Relaxed crystal structures

Al2MoO6 (P42/mnm), relaxed in HSE06:
{"group": "P4_2/mnm", "cell": {"a": 4.479, "c": 8.539}, "sites": [["Al", "4e", 0, 0, 0.3362], ["Mo", "2a", 0, 0, 0], ["O", "4f", 0.3041, 0.3041, 0], ["O", "8j", 0.303, 0.303, 0.3349]]}

ScMo2O6 (P21/c), relaxed in HSE06:
{"group": "P2_1/c", "cell": {"a": 7.508, "b": 4.808, "c": 5.677, "beta": 96.89}, "sites": [["Sc", "2a", 0, 0, 0], ["Mo", "4e", 0.3435, 0.0135, 0.3764], ["O", "4e", 0.1181, 0.681, 0.8177], ["O", "4e", 0.2506, 0.2137, 0.0673], ["O", "4e", 0.4337, 0.7195, 0.1573]]}

ScMo2O6 (P42/mnm), relaxed in HSE06:
{"group": "P4_2/mnm", "cell": {"a": 4.67, "c": 9.378}, "sites": [["Sc", "2a", 0, 0, 0], ["Mo", "4e", 0, 0, 0.3333], ["O", "4f", 0.3133, 0.3133, 0], ["O", "8j", 0.2953, 0.2953, 0.3253]]}

AlMo2O6 (P42/mnm), relaxed in HSE06:
{"group": "P4_2/mnm", "cell": {"a": 4.627, "c": 8.486}, "sites": [["Al", "2a", 0, 0, 0], ["Mo", "4e", 0, 0, 0.3513], ["O", "4f", 0.2751, 0.2751, 0], ["O", "8j", 0.2966, 0.2966, 0.3358]]}

MgMo2O6 (P21/c), relaxed in HSE06:
{"group": "P2_1/c", "cell": {"a": 7.414, "b": 4.786, "c": 5.665, "beta": 97.37}, "sites": [["Mg", "2a", 0, 0, 0], ["Mo", "4e", 0.3316, 0.013, 0.3928], ["O", "4e", 0.1227, 0.6873, 0.8152], ["O", "4e", 0.2483, 0.2107, 0.0629], ["O", "4e", 0.4332, 0.7171, 0.1511]]}
